Relaxed crystal structures

CaLaGa3O7 (Cmm2), relaxed in HSE06:
{"group": "Cmm2", "cell": {"a": 11.151, "b": 11.377, "c": 5.277}, "sites": [["Ca", "4d", 0.1587, 0, 0], ["La", "4e", 0, 0.336, 0.0311], ["Ga", "4c", 0.25, 0.25, 0.531], ["Ga", "4d", 0.3525, 0, 0.556], ["Ga", "4e", 0, 0.1404, 0.4845], ["O", "2a", 0, 0, 0.3162], ["O", "2b", 0, 0.5, 0.7167], ["O", "4d", 0.3624, 0, 0.2151], ["O", "4e", 0, 0.141, 0.8255], ["O", "8f", 0.1232, 0.2194, 0.3213], ["O", "8f", 0.2145, 0.3761, 0.7332]]}

PbGa2O4 (Ama2), relaxed in HSE06:
{"group": "Ama2", "cell": {"a": 8.628, "b": 9.484, "c": 5.262}, "sites": [["Pb", "4b", 0.25, 0.0336, 0], ["Ga", "8c", 0.0523, 0.1723, 0.4635], ["O", "4a", 0, 0, 0.3313], ["O", "4b", 0.25, 0.1888, 0.3247], ["O", "8c", 0.0608, 0.1859, 0.8108]]}

BaLaGa3O7 (Cmm2), relaxed in HSE06:
{"group": "Cmm2", "cell": {"a": 11.651, "b": 11.462, "c": 5.426}, "sites": [["Ba", "4d", 0.1627, 0, 0], ["La", "4e", 0, 0.3384, 0.0203], ["Ga", "4c", 0.25, 0.25, 0.4982], ["Ga", "4d", 0.3612, 0, 0.5383], ["Ga", "4e", 0, 0.1487, 0.4752], ["O", "2a", 0, 0, 0.3553], ["O", "2b", 0, 0.5, 0.7089], ["O", "4d", 0.3753, 0, 0.2054], ["O", "4e", 0, 0.1603, 0.8054], ["O", "8f", 0.1224, 0.2176, 0.3042], ["O", "8f", 0.2059, 0.3733, 0.6916]]}
